Relaxed point defects in MgZn4O5 (Cmc21)

Each is one defect in a periodic cell, named by the atoms that it adds and removes. Nearby atoms may have rearranged, and its site needn't be the most stable one. Unless it was free, the lattice is the bulk crystal's, which may come from another functional.

One O vacancy (Mg8O39Zn32, charge +2), relaxed in r2SCAN:
79
Lattice="-8.1014 -2.8065 5.1938 8.1014 2.8065 5.1938 -8.1014 8.4195 0" pbc="T T T"
O -3.242 1.88 1.986
O -0.005 1.89 1.977
O -8.1 4.668 1.954
O -4.87 4.674 1.962
O -1.614 4.651 1.966
O -9.687 7.484 2.001
O -6.496 7.468 1.979
O -3.262 7.471 1.959
Zn -1.663 0.93 2.613
Zn -4.872 0.991 2.569
Zn -6.482 3.741 2.601
Mg -0.015 3.746 2.616
Zn -3.249 3.762 2.591
Zn -11.295 6.524 2.565
Mg -8.107 6.492 2.599
Zn -4.869 6.522 2.6
Zn -1.609 6.492 2.582
Zn 1.278 0.739 2.748
O -6.493 -1.874 4.599
O -8.103 0.914 4.578
O -4.86 0.947 4.594
O -1.598 0.944 4.587
O 1.608 0.945 4.611
O -12.973 3.734 4.571
O -9.707 3.742 4.577
O -6.497 3.748 4.581
O -3.242 3.742 4.569
O -0.002 3.723 4.573
O 3.236 3.729 4.594
O -11.315 6.536 4.592
O -8.087 6.539 4.562
O -4.86 6.545 4.568
O 1.607 6.535 4.559
O -1.617 6.56 4.555
O -0.013 9.337 4.566
O -3.25 9.354 4.599
Zn -4.849 -0.942 4.748
Mg -8.104 -0.932 5.199
Zn -9.728 1.87 5.182
Zn -6.508 1.885 5.175
Zn -3.224 1.883 5.177
Mg -0.017 1.892 5.243
Zn 3.238 1.864 5.235
Zn -11.34 4.635 5.161
Zn -14.59 4.656 5.179
Mg -8.106 4.676 5.195
Zn -4.866 4.664 5.181
Zn -1.625 4.686 5.179
Zn 1.58 4.689 5.226
Zn 4.881 4.69 5.216
Zn -3.24 7.432 5.214
Zn -9.69 7.495 5.182
Zn -6.467 7.45 5.218
Mg -0.001 7.469 5.186
Zn 3.233 7.466 5.177
Zn -1.598 10.308 5.225
O -6.516 1.871 7.168
O -3.222 1.875 7.165
O -0.009 1.889 7.196
O 3.248 1.873 7.236
O -8.14 4.713 7.162
O -4.876 4.664 7.166
O -1.599 4.675 7.156
O 1.599 4.67 7.19
O -9.706 7.491 7.178
O -6.47 7.479 7.183
O -3.229 7.474 7.179
Zn -1.614 0.942 7.826
Zn 1.586 0.915 7.763
Zn -6.527 3.788 7.78
Zn -3.219 3.805 7.775
Mg -0.01 3.752 7.811
Zn -4.847 6.538 7.787
Zn -1.602 6.532 7.793
Mg -8.064 6.561 7.797
Zn -4.869 1.365 7.929
Zn -11.016 6.348 7.928
O -3.248 3.73 9.748
O -1.613 0.938 9.795

One Mg vacancy (Mg7O40Zn32, charge -2), relaxed in r2SCAN:
79
Lattice="-8.1014 -2.8065 5.1938 8.1014 2.8065 5.1938 -8.1014 8.4195 0" pbc="T T T"
O -3.254 1.872 1.964
O -8.108 4.675 1.995
O -4.877 4.662 2.005
O -1.625 4.685 1.988
O -9.713 7.445 1.975
O -6.489 7.45 1.984
O -3.246 7.494 1.995
O 0.007 1.869 2.538
Zn -4.869 0.931 2.585
Zn -1.631 0.909 2.552
Zn 1.652 0.918 2.562
Zn -6.496 3.707 2.635
Zn -3.237 3.734 2.59
Mg 0.007 3.761 2.566
Zn -11.354 6.55 2.606
Mg -8.103 6.543 2.606
Zn -4.863 6.546 2.597
Zn -1.628 6.546 2.604
O -6.349 -1.948 4.47
O -8.109 1.123 4.484
O -1.672 0.895 4.587
O 1.705 0.893 4.591
O -4.856 0.951 4.564
O -12.974 3.717 4.606
O -3.239 3.743 4.573
O 3.226 3.749 4.572
O -9.742 3.774 4.612
O -6.475 3.774 4.606
O -0.004 3.823 4.559
O -11.324 6.547 4.58
O -8.087 6.515 4.568
O -4.846 6.531 4.578
O -1.618 6.562 4.59
O 1.605 6.565 4.586
O -3.215 9.328 4.581
O 0.012 9.299 4.582
Mg 0.015 1.869 4.912
Zn -4.907 -0.937 5.161
Zn -9.705 1.841 5.186
Zn -6.508 1.838 5.18
Zn -3.238 1.858 5.196
Zn 3.279 1.876 5.187
Zn -14.62 4.734 5.186
Zn -11.377 4.688 5.199
Mg -8.107 4.661 5.209
Zn -4.851 4.669 5.211
Zn -1.624 4.682 5.203
Zn 1.623 4.684 5.196
Zn 4.921 4.654 5.163
Zn -9.711 7.476 5.203
Zn -6.474 7.478 5.204
Zn -3.247 7.483 5.213
Mg -0.005 7.465 5.224
Zn 3.232 7.474 5.218
Zn -1.577 10.331 5.178
O 0.006 1.891 6.969
O -4.832 -0.929 7.157
O -6.467 1.878 7.177
O -3.232 1.89 7.166
O 3.252 1.874 7.159
O -8.102 4.684 7.178
O -4.857 4.693 7.193
O -1.62 4.667 7.174
O 1.607 4.667 7.169
O -9.681 7.463 7.171
O -6.497 7.455 7.173
O -3.237 7.468 7.194
Zn -4.835 0.942 7.79
Zn -1.538 0.967 7.773
Zn 1.556 0.967 7.765
Zn -6.473 3.738 7.798
Zn -3.238 3.743 7.81
Mg -0.002 3.684 7.785
Mg -8.093 6.543 7.816
Zn -1.618 6.516 7.835
Zn -11.313 6.581 7.801
Zn -4.877 6.575 7.828
O -1.731 0.853 9.671
O -3.264 3.746 9.786

One Mg vacancy (Mg7O40Zn32, charge -1, atomic moments summing to 0.9 μB), relaxed in r2SCAN:
79
Lattice="-8.1014 -2.8065 5.1938 8.1014 2.8065 5.1938 -8.1014 8.4195 0" pbc="T T T"
O -3.244 1.872 1.958
O -8.105 4.681 1.993
O -4.874 4.665 1.998
O -1.621 4.681 1.983
O -9.716 7.457 1.97
O -6.49 7.457 1.977
O -3.247 7.489 1.992
Zn -4.859 0.943 2.589
Zn -1.64 0.91 2.58
Zn 1.65 0.911 2.582
O 0.003 1.864 2.56
Zn -6.494 3.714 2.628
Zn -3.236 3.741 2.588
Mg 0.007 3.764 2.58
Mg -8.104 6.547 2.607
Zn -4.865 6.544 2.597
Zn -1.624 6.543 2.603
Zn -11.347 6.55 2.601
O -6.352 -1.949 4.468
O -8.107 1.095 4.49
O -4.863 0.942 4.57
O -1.684 0.893 4.607
O 1.706 0.893 4.608
O -12.976 3.726 4.597
O -3.239 3.74 4.573
O 3.252 3.747 4.575
O -9.742 3.765 4.602
O -6.479 3.764 4.602
O 0.007 3.825 4.574
O -11.346 6.541 4.581
O -8.1 6.519 4.573
O -4.851 6.539 4.58
O -1.618 6.567 4.588
O 1.614 6.566 4.583
O -3.21 9.35 4.582
O 0.015 9.312 4.584
Mg 0.01 1.869 4.912
Zn -4.901 -0.935 5.166
Zn -9.705 1.846 5.186
Zn -6.506 1.845 5.182
Zn -3.249 1.865 5.203
Zn 3.27 1.873 5.196
Zn -14.607 4.719 5.186
Zn -11.369 4.675 5.201
Mg -8.109 4.66 5.209
Zn -4.853 4.671 5.201
Zn -1.623 4.686 5.2
Zn 1.635 4.69 5.197
Zn 4.915 4.668 5.164
Zn -9.722 7.471 5.208
Zn -6.481 7.473 5.21
Zn -3.244 7.485 5.204
Mg 0 7.466 5.221
Zn 3.237 7.477 5.213
Zn -1.576 10.317 5.177
O 0.007 1.877 6.985
O -4.845 -0.934 7.154
O -6.467 1.873 7.175
O -3.231 1.882 7.179
O 3.249 1.877 7.173
O -8.102 4.683 7.177
O -4.859 4.692 7.184
O -1.62 4.665 7.174
O 1.617 4.667 7.172
O -9.693 7.465 7.182
O -6.497 7.463 7.184
O -3.236 7.477 7.186
Zn -1.548 0.963 7.747
Zn -4.846 0.938 7.786
Zn 1.567 0.965 7.751
Zn -6.473 3.737 7.794
Zn -3.241 3.749 7.798
Mg 0 3.691 7.767
Mg -8.095 6.538 7.813
Zn -1.615 6.52 7.818
Zn -11.328 6.566 7.792
Zn -4.869 6.57 7.813
O -1.718 0.86 9.667
O -3.255 3.744 9.78

One interstitial O atom (Mg8O41Zn32, charge -2), loosely relaxed in r2SCAN:
81
Lattice="-8.1014 -2.8065 5.1938 8.1014 2.8065 5.1938 -8.1014 8.4195 0" pbc="T T T"
O -3.264 1.879 1.882
O -0.023 1.885 1.861
O -4.906 4.684 1.94
O -1.647 4.687 1.882
O -9.668 7.486 1.947
O -8.066 4.791 1.958
O -6.469 7.487 2.02
O -3.233 7.499 2.039
Zn -1.644 0.963 2.529
Zn -3.256 3.744 2.522
Mg -0.065 3.735 2.515
Zn 1.533 0.947 2.624
Zn -4.879 0.979 2.581
Zn -6.528 3.721 2.576
Zn -4.852 6.538 2.62
Zn -1.608 6.505 2.616
Zn -11.285 6.624 2.631
Mg -8.075 6.602 2.636
O 0.069 3.753 4.435
O -8.106 0.906 4.486
O -1.593 0.851 4.464
O -3.313 3.792 4.453
O -4.804 0.978 4.571
O 1.528 0.973 4.61
O -12.937 3.716 4.581
O 3.185 3.7 4.643
O -6.522 3.758 4.562
O -8.074 6.527 4.598
O -1.604 6.505 4.6
O -11.334 6.553 4.61
O -4.876 6.572 4.597
O 1.62 6.556 4.571
O -3.253 9.345 4.597
O 0.015 9.334 4.574
O -6.395 -1.914 4.669
O -9.71 3.839 4.68
Mg -8.066 -0.963 5.068
Zn -9.711 1.895 5.066
Zn -6.491 1.857 5.112
Zn 4.851 4.646 5.069
Zn -4.825 -0.87 5.238
Zn 3.194 1.831 5.223
Zn -14.56 4.635 5.237
Zn -4.872 4.669 5.163
Zn 1.579 4.679 5.2
Zn 3.283 7.434 5.152
Zn -9.701 7.492 5.206
Zn -6.486 7.537 5.226
Zn -3.215 7.452 5.204
Mg -0.002 7.467 5.193
Zn -1.618 10.304 5.159
Zn -3.133 1.931 5.301
Mg -0.125 1.939 5.322
Zn -1.622 4.589 5.307
Zn -11.37 4.694 5.256
Mg -8.077 4.693 5.267
O -1.597 2.834 6.313
O -6.579 1.869 7.096
O -4.814 4.614 7.146
O -4.914 -1.003 7.208
O 3.311 1.898 7.195
O -8.086 4.697 7.224
O 1.546 4.652 7.181
O -6.415 7.385 7.198
O -9.697 7.488 7.183
O -3.269 7.579 7.181
O -3.493 1.679 7.332
O 0.261 1.703 7.352
O -1.612 5.011 7.37
Zn -3.092 3.647 7.636
Zn -1.626 1.047 7.676
Mg -0.159 3.662 7.658
Zn -6.443 3.705 7.781
Zn -4.773 6.465 7.783
Zn -11.337 6.601 7.809
Mg -8.082 6.573 7.809
Zn 1.824 0.812 7.886
Zn -5.084 0.852 7.865
Zn -1.605 6.794 7.893
O -1.601 0.925 9.718
O -3.22 3.723 9.691

One interstitial O atom (Mg8O41Zn32, charge -1, atomic moments summing to 0.9 μB), loosely relaxed in r2SCAN:
81
Lattice="-8.1014 -2.8065 5.1938 8.1014 2.8065 5.1938 -8.1014 8.4195 0" pbc="T T T"
O -3.258 1.874 1.922
O -0.018 1.891 1.906
O -4.895 4.673 1.941
O -1.634 4.681 1.898
O -8.071 4.775 1.957
O -9.688 7.493 1.979
O -6.477 7.491 2.008
O -3.235 7.474 2.013
Zn -3.25 3.747 2.532
Mg -0.037 3.749 2.528
Zn 1.555 0.944 2.627
Zn -4.882 0.973 2.589
Zn -1.632 0.964 2.572
Zn -6.518 3.72 2.572
Zn -4.864 6.535 2.6
Zn -1.608 6.514 2.602
Zn -11.321 6.618 2.619
Mg -8.079 6.598 2.629
O -8.11 0.901 4.499
O -1.605 0.896 4.532
O -3.292 3.793 4.478
O 0.055 3.788 4.459
O -6.422 -1.902 4.645
O -4.82 0.97 4.574
O 1.535 0.98 4.61
O -12.939 3.718 4.572
O 3.208 3.713 4.618
O -9.709 3.81 4.63
O -6.517 3.755 4.557
O -8.087 6.534 4.592
O -1.606 6.517 4.591
O -11.338 6.554 4.599
O -4.882 6.567 4.581
O 1.625 6.562 4.566
O -3.256 9.347 4.591
O 0.008 9.337 4.578
Mg -8.074 -0.96 5.124
Zn -9.71 1.888 5.1
Zn -6.493 1.863 5.121
Zn 4.86 4.644 5.124
Zn -4.838 -0.887 5.226
Zn 3.2 1.841 5.216
Zn -14.563 4.644 5.224
Zn -11.362 4.689 5.232
Mg -8.084 4.69 5.245
Zn -4.879 4.674 5.159
Zn 1.608 4.691 5.193
Zn 3.281 7.443 5.155
Zn -9.71 7.492 5.209
Zn -6.492 7.534 5.216
Zn -3.235 7.459 5.186
Mg 0.007 7.473 5.19
Zn -1.624 10.287 5.192
Zn -3.174 1.923 5.273
Mg -0.094 1.957 5.298
Zn -1.621 4.645 5.252
O -1.586 2.957 6.322
O -6.535 1.862 7.108
O -4.809 4.619 7.145
O -4.899 -0.991 7.201
O 3.267 1.893 7.192
O 1.55 4.646 7.175
O -8.083 4.681 7.205
O -9.703 7.445 7.186
O -6.431 7.389 7.19
O -3.263 7.564 7.168
O -3.387 1.683 7.287
O 0.173 1.689 7.311
O -1.604 4.983 7.297
Zn -3.139 3.661 7.689
Mg -0.119 3.662 7.695
Zn -5.011 0.867 7.841
Zn -1.613 0.939 7.76
Zn -6.445 3.709 7.779
Mg -8.081 6.548 7.81
Zn -4.789 6.481 7.777
Zn -11.347 6.558 7.801
Zn 1.767 0.816 7.866
Zn -1.607 6.786 7.864
O -3.213 3.716 9.701
O -1.6 0.917 9.763

One interstitial Mg atom (Mg9O40Zn32, charge +2), relaxed in r2SCAN:
81
Lattice="-8.1014 -2.8065 5.1938 8.1014 2.8065 5.1938 -8.1014 8.4195 0" pbc="T T T"
Zn -4.848 4.79 0.118
O -8.041 4.691 1.942
O -3.284 7.45 1.938
O -3.219 1.883 2.038
O 0.019 1.889 1.977
O -4.843 4.663 2.041
O -1.592 4.653 1.966
O -6.503 7.436 1.951
O -9.72 7.494 1.955
Zn -11.35 6.55 2.525
Zn -1.585 0.925 2.631
Zn 1.566 0.85 2.609
Mg 0.046 3.748 2.583
Zn -1.7 6.522 2.572
Mg -8.118 6.552 2.559
Zn -4.891 6.564 2.628
Zn -4.816 0.928 2.665
Zn -6.47 3.741 2.666
Zn -3.211 3.752 2.657
O -6.514 -1.888 4.518
O -12.978 3.746 4.549
O -9.759 3.706 4.525
O 0.025 3.71 4.543
O 3.256 3.851 4.471
O -11.318 6.534 4.507
O 1.718 6.488 4.476
O -8.118 6.562 4.52
O -1.575 6.581 4.542
O 0.008 9.308 4.532
O -3.249 9.379 4.549
O -8.103 0.927 4.631
O -1.638 0.966 4.612
O 1.614 0.955 4.581
O -4.857 6.532 4.606
O -4.867 0.918 4.657
O -6.519 3.758 4.665
O -3.225 3.76 4.652
Zn -4.866 -1.025 5.079
Mg -8.186 4.709 5.109
Zn -1.56 4.713 5.109
Mg -8.079 -0.955 5.208
Zn -9.767 1.856 5.178
Zn -6.482 1.878 5.241
Zn -3.248 1.877 5.234
Mg -0.009 1.862 5.205
Zn 3.238 1.902 5.154
Zn -14.606 4.679 5.168
Zn -11.357 4.682 5.154
Zn -4.867 4.677 5.227
Zn -9.732 7.496 5.172
Zn -6.496 7.482 5.176
Zn -3.226 7.495 5.16
Mg 0.071 7.457 5.162
Zn -1.597 10.265 5.175
Zn 1.542 4.614 5.316
Zn 4.965 4.604 5.309
O -4.883 -1.147 7.073
O 3.227 1.905 7.134
O -8.285 4.8 7.071
O -1.405 4.758 7.103
O -3.253 7.457 7.139
O -0.024 1.91 7.172
O 1.671 4.677 7.238
O -6.499 7.453 7.155
O -9.776 7.552 7.157
O -6.372 1.939 7.293
O -3.366 1.966 7.287
O -4.865 4.549 7.281
Zn -4.83 0.623 7.594
Zn -6.753 3.899 7.582
Zn -2.984 3.944 7.61
Zn 1.611 0.922 7.736
Zn -1.587 6.623 7.746
Zn -1.651 0.987 7.798
Zn -11.306 6.488 7.769
Zn -4.876 6.54 7.772
Mg -8.164 6.633 7.771
Mg 0.081 3.736 7.86
Mg -4.864 2.8 8.654
O -3.336 3.682 9.674
O -1.586 0.931 9.773

One interstitial Zn atom (Mg8O40Zn33, charge +2), relaxed in r2SCAN:
81
Lattice="-8.1014 -2.8065 5.1938 8.1014 2.8065 5.1938 -8.1014 8.4195 0" pbc="T T T"
O -3.22 7.499 1.949
O 0.027 1.92 1.962
O -8.081 4.679 2.029
O -1.596 4.666 2.049
O -9.702 7.451 1.976
O -6.513 7.493 1.962
O -3.216 1.862 2.07
O -4.854 4.699 2.089
Zn -1.548 0.896 2.544
Zn -4.864 6.639 2.534
Zn -4.852 0.928 2.629
Zn 1.619 0.927 2.599
Zn -6.48 3.736 2.637
Zn -3.226 3.743 2.636
Mg 0.041 3.761 2.624
Mg -8.089 6.546 2.62
Zn -11.337 6.551 2.597
Zn -1.644 6.554 2.628
O -8.257 0.848 4.53
O -1.46 0.849 4.534
O -4.852 6.724 4.527
O -6.495 -1.849 4.584
O 1.644 0.968 4.573
O -12.958 3.719 4.572
O -9.684 3.733 4.609
O 0 3.739 4.595
O -8.051 6.487 4.584
O -1.624 6.547 4.609
O -11.341 6.564 4.576
O 0.001 9.33 4.578
O -3.23 9.39 4.569
O -4.864 1.012 4.672
O -6.396 3.692 4.69
O -3.312 3.681 4.678
O 3.219 3.747 4.669
O 1.595 6.551 4.684
Zn -6.697 1.734 5.02
Zn -3.027 1.708 5.033
Zn -4.84 4.934 5.01
Mg -8.137 -0.99 5.199
Zn -4.863 -0.949 5.2
Zn 3.258 1.842 5.244
Mg 0.058 1.873 5.202
Mg -8.07 4.648 5.237
Zn -14.588 4.682 5.177
Zn -11.331 4.68 5.164
Zn -1.632 4.68 5.204
Zn -9.679 7.404 5.199
Zn -6.517 7.544 5.21
Zn -3.201 7.55 5.218
Zn -1.608 10.291 5.192
Zn -9.779 1.898 5.275
Zn 1.599 4.677 5.287
Zn 4.854 4.659 5.273
Mg -0.029 7.493 5.259
Zn 3.211 7.504 5.294
Zn -4.875 2.814 6.178
O -6.416 1.915 7.145
O -3.325 1.925 7.141
O -4.872 4.597 7.139
O -4.857 -0.95 7.171
O -0.027 1.859 7.159
O 3.231 1.876 7.22
O -8.125 4.702 7.198
O -1.62 4.689 7.179
O -9.723 7.498 7.17
O -6.491 7.462 7.187
O -3.24 7.467 7.192
O 1.599 4.657 7.281
Zn -1.64 0.929 7.792
Zn 1.607 0.922 7.802
Mg -0.045 3.708 7.759
Zn -11.331 6.547 7.789
Mg -8.121 6.569 7.81
Zn -4.866 6.555 7.788
Zn -1.605 6.558 7.823
Zn -4.843 0.802 7.944
Zn -6.591 3.825 7.956
Zn -3.153 3.83 7.952
O -1.661 0.938 9.767
O -3.285 3.736 9.87

O in place of one Mg atom (Mg7O41Zn32, charge +2), loosely relaxed in r2SCAN:
80
Lattice="-8.1014 -2.8065 5.1938 8.1014 2.8065 5.1938 -8.1014 8.4195 0" pbc="T T T"
O -3.248 1.87 2.006
O -8.101 4.697 1.969
O -4.865 4.669 1.967
O -1.633 4.673 1.974
O -9.731 7.476 2.008
O -6.499 7.467 1.983
O -3.248 7.482 1.978
O -0.023 1.852 2.251
Zn -4.885 0.925 2.615
Zn -1.65 0.919 2.637
Zn 1.626 0.916 2.583
Zn -6.489 3.731 2.583
Zn -3.247 3.774 2.633
Mg -0.011 3.768 2.579
Zn -11.379 6.536 2.624
Mg -8.098 6.543 2.634
Zn -4.869 6.545 2.586
Zn -1.628 6.545 2.602
O -6.434 -1.93 4.519
O -8.164 0.972 4.539
O -4.882 0.91 4.591
O -1.651 0.915 4.634
O 1.651 0.929 4.571
O -9.727 3.747 4.572
O -6.507 3.702 4.572
O -3.253 3.725 4.597
O 3.28 3.739 4.581
O -12.983 3.753 4.57
O -0.003 3.754 4.556
O -11.372 6.54 4.604
O -8.118 6.518 4.594
O -4.878 6.534 4.566
O 1.621 6.537 4.568
O -1.626 6.556 4.582
O 0.017 9.322 4.571
O -3.215 9.378 4.58
O -8.318 -0.933 5.042
Mg 0.013 1.871 5.086
Zn -4.903 -0.954 5.214
Zn -6.491 1.849 5.201
Zn -9.771 1.905 5.209
Zn -3.278 1.861 5.201
Zn 3.249 1.863 5.207
Zn -14.594 4.683 5.214
Zn -11.354 4.658 5.195
Mg -8.105 4.652 5.209
Zn -4.881 4.663 5.18
Zn -1.632 4.684 5.188
Zn 1.608 4.673 5.183
Mg 0.008 7.439 5.197
Zn -9.728 7.452 5.202
Zn -6.492 7.48 5.19
Zn -3.265 7.453 5.192
Zn 3.203 7.504 5.185
Zn 4.693 4.821 5.294
Zn -1.58 10.065 5.297
O 0.028 1.888 7.075
O -4.86 -0.941 7.18
O -6.486 1.855 7.163
O -3.233 1.871 7.213
O 3.231 1.871 7.18
O -8.109 4.675 7.172
O -4.876 4.683 7.161
O -1.611 4.674 7.17
O 1.617 4.664 7.166
O -9.708 7.484 7.219
O -6.5 7.474 7.168
O -3.243 7.488 7.173
Zn -1.578 0.952 7.543
Mg 0 3.725 7.733
Zn -4.875 0.929 7.785
Zn 1.594 0.926 7.756
Zn -6.485 3.73 7.777
Zn -3.25 3.778 7.759
Zn -11.348 6.541 7.786
Mg -8.089 6.528 7.793
Zn -1.613 6.547 7.778
Zn -4.872 6.555 7.773
O -3.258 3.771 9.748
O -1.285 1.264 9.839

O in place of one Mg atom (Mg7O41Zn32, charge -2), relaxed in r2SCAN:
80
Lattice="-8.1014 -2.8065 5.1938 8.1014 2.8065 5.1938 -8.1014 8.4195 0" pbc="T T T"
O -3.244 1.861 1.965
O -4.874 4.632 2.012
O -8.108 4.663 2.008
O -1.667 4.721 2.015
O -9.723 7.419 1.964
O -6.478 7.427 1.971
O -3.251 7.489 1.991
Mg 0.001 3.673 2.363
Zn -4.871 0.926 2.564
Zn -1.649 0.87 2.57
Zn 1.676 0.885 2.579
Zn -6.497 3.69 2.632
Zn -3.235 3.712 2.619
Zn -11.369 6.544 2.614
Mg -8.102 6.538 2.596
Zn -4.853 6.522 2.588
Zn -1.629 6.566 2.641
O 0.009 1.777 2.685
O -6.295 -2.029 4.399
O -8.141 1.28 4.436
O -4.879 0.938 4.545
O -0.009 3.812 4.484
O -1.696 0.865 4.607
O 1.74 0.863 4.615
O -12.956 3.672 4.613
O -3.247 3.72 4.596
O -9.751 3.791 4.598
O -6.486 3.762 4.607
O 3.24 3.754 4.598
O -8.084 6.503 4.553
O -4.841 6.501 4.567
O -11.34 6.552 4.583
O -1.628 6.556 4.617
O 1.595 6.557 4.612
O -3.215 9.309 4.568
O 0.011 9.275 4.582
Mg 0.019 1.848 4.827
Zn -4.954 -0.945 5.156
Zn -3.248 1.829 5.199
Zn -9.83 1.92 5.248
Zn 3.295 1.874 5.181
Zn 4.961 4.648 5.166
Zn -14.612 4.694 5.174
Zn -11.396 4.703 5.199
Mg -8.112 4.661 5.21
Zn -4.855 4.656 5.225
Zn -1.602 4.657 5.169
Zn 1.597 4.656 5.161
Zn -9.71 7.448 5.195
Zn -6.465 7.447 5.195
Zn 3.23 7.433 5.228
Zn -3.265 7.474 5.216
Mg -0.014 7.452 5.242
Zn -1.579 10.309 5.167
Zn -6.418 1.877 5.263
O -8.052 0.234 5.57
O 0.007 1.86 6.936
O 3.253 1.873 7.149
O -4.846 -0.925 7.15
O -6.434 1.913 7.224
O -3.238 1.881 7.163
O -8.109 4.678 7.177
O -4.863 4.685 7.2
O -1.613 4.658 7.165
O 1.591 4.65 7.161
O -9.685 7.432 7.16
O -6.498 7.412 7.157
O -3.25 7.463 7.196
Zn -1.546 0.937 7.731
Zn 1.567 0.927 7.709
Mg -0.009 3.647 7.698
Zn -4.833 0.938 7.822
Zn -3.241 3.736 7.787
Zn -6.485 3.752 7.833
Mg -8.098 6.531 7.819
Zn -1.631 6.515 7.816
Zn -11.328 6.574 7.789
Zn -4.878 6.562 7.839
O -1.758 0.805 9.618
O -3.257 3.73 9.767

O in place of one Mg atom (Mg7O41Zn32, charge -4), loosely relaxed in r2SCAN:
80
Lattice="-8.1014 -2.8065 5.1938 8.1014 2.8065 5.1938 -8.1014 8.4195 0" pbc="T T T"
O -3.205 1.821 1.956
O -4.977 4.593 2.026
O -8.119 4.674 2.005
O -9.718 7.414 2.015
O -6.494 7.413 2.025
O -3.332 7.502 2.067
O -1.708 4.711 2.152
Mg -0.005 3.642 2.351
Zn -3.299 3.705 2.533
Zn -4.847 0.906 2.565
Zn -1.64 0.866 2.624
Zn 1.691 0.861 2.632
Mg -8.108 6.5 2.633
Zn -1.654 6.576 2.56
Zn -6.623 3.506 2.74
Zn -4.888 6.448 2.651
Zn -11.338 6.481 2.664
O 0.024 1.743 2.788
O -8.134 2.27 3.591
O -6.349 -2.014 4.467
O -4.956 0.945 4.544
O -3.289 3.659 4.511
O 3.345 3.686 4.55
O 0.023 3.778 4.572
O -8.095 6.477 4.596
O -4.808 6.51 4.632
O -11.377 6.562 4.631
O -1.597 6.603 4.558
O 1.62 6.599 4.556
O -3.2 9.293 4.639
O 0.001 9.276 4.604
O -1.726 0.843 4.664
O 1.751 0.831 4.671
O -13.01 3.685 4.653
O -6.398 3.781 4.741
O -9.866 3.799 4.768
Mg 0.014 1.816 4.861
Zn -1.661 4.67 4.933
Zn 1.705 4.677 4.958
Zn -9.514 1.768 5.128
Zn -6.736 1.759 5.108
Zn -4.983 -0.919 5.174
Zn -3.319 1.824 5.193
Zn 3.299 1.858 5.234
Mg -8.123 4.571 5.187
Zn -14.639 4.694 5.227
Zn 5.006 4.662 5.159
Zn -9.728 7.419 5.244
Zn -6.461 7.405 5.245
Zn 3.263 7.425 5.242
Zn -1.574 10.309 5.218
Zn -4.79 4.641 5.273
Zn -11.46 4.706 5.275
Zn -3.199 7.442 5.295
Mg 0.014 7.438 5.258
O -8.123 0.553 5.622
O -1.798 4.616 6.885
O 1.78 4.605 6.913
O 0.017 1.893 6.952
O -4.841 -0.968 7.17
O -3.219 1.848 7.16
O 3.279 1.817 7.203
O -8.121 4.7 7.162
O -4.851 4.706 7.245
O -9.685 7.433 7.21
O -6.483 7.431 7.213
O -6.416 1.894 7.335
Mg -0.012 3.835 7.319
O -3.173 7.411 7.271
Zn -4.829 0.916 7.77
Zn -1.522 0.967 7.758
Zn 1.543 0.963 7.772
Zn -3.237 3.715 7.794
Zn -6.493 3.753 7.756
Mg -8.087 6.522 7.842
Zn -11.326 6.569 7.862
Zn -4.837 6.564 7.879
Zn -1.513 6.312 7.953
O -1.699 0.798 9.649
O -3.201 3.744 9.777

O in place of one Mg atom (Mg7O41Zn32, charge +1, atomic moments summing to 0.9 μB), loosely relaxed in r2SCAN:
80
Lattice="-8.1014 -2.8065 5.1938 8.1014 2.8065 5.1938 -8.1014 8.4195 0" pbc="T T T"
O -3.25 1.866 1.994
O -8.106 4.693 1.977
O -4.862 4.663 1.982
O -1.63 4.679 1.989
O -9.726 7.48 2.005
O -6.5 7.455 1.987
O -3.248 7.493 1.985
O -0.022 1.857 2.243
Zn -4.881 0.925 2.614
Zn -1.652 0.926 2.637
Zn 1.621 0.91 2.569
Zn -6.49 3.733 2.594
Zn -3.241 3.755 2.629
Mg -0.008 3.762 2.582
Zn -11.377 6.55 2.625
Mg -8.102 6.542 2.632
Zn -4.866 6.544 2.586
Zn -1.631 6.551 2.608
O -6.406 -1.971 4.509
O -8.155 1.051 4.526
O -4.877 0.916 4.591
O -1.646 0.921 4.633
O 1.647 0.923 4.573
O -12.97 3.726 4.57
O -6.503 3.718 4.581
O -3.248 3.726 4.597
O 3.277 3.737 4.577
O -9.732 3.764 4.579
O 0 3.761 4.562
O -11.358 6.549 4.598
O -8.113 6.521 4.591
O -4.869 6.538 4.568
O 1.621 6.539 4.574
O -1.625 6.564 4.587
O 0.004 9.316 4.572
O -3.213 9.387 4.578
O -8.395 -1.013 4.97
Mg 0.015 1.873 5.087
Zn -4.906 -0.959 5.202
Zn -9.768 1.919 5.222
Zn -6.479 1.856 5.205
Zn -3.273 1.859 5.212
Zn 3.241 1.86 5.198
Zn -14.589 4.654 5.216
Zn -11.369 4.67 5.198
Mg -8.108 4.66 5.211
Zn -4.873 4.667 5.182
Zn -1.629 4.687 5.186
Zn 1.615 4.674 5.188
Mg 0.009 7.443 5.205
Zn -9.728 7.465 5.201
Zn -6.489 7.482 5.189
Zn -3.264 7.471 5.191
Zn 3.224 7.482 5.197
Zn 4.735 4.787 5.268
Zn -1.583 10.112 5.285
O 0.023 1.894 7.081
O -4.864 -0.939 7.173
O -6.487 1.863 7.171
O -3.232 1.874 7.218
O 3.229 1.872 7.173
O -8.108 4.678 7.176
O -4.869 4.681 7.163
O -1.611 4.681 7.167
O 1.617 4.668 7.171
O -9.704 7.486 7.214
O -6.501 7.468 7.165
O -3.247 7.498 7.17
Zn -1.574 0.953 7.581
Mg -0.002 3.73 7.736
Zn -4.874 0.929 7.781
Zn 1.593 0.925 7.756
Zn -6.48 3.737 7.785
Zn -3.241 3.779 7.769
Mg -8.092 6.533 7.797
Zn -11.349 6.556 7.782
Zn -4.871 6.557 7.778
Zn -1.626 6.55 7.789
O -1.388 1.148 9.804
O -3.241 3.759 9.756
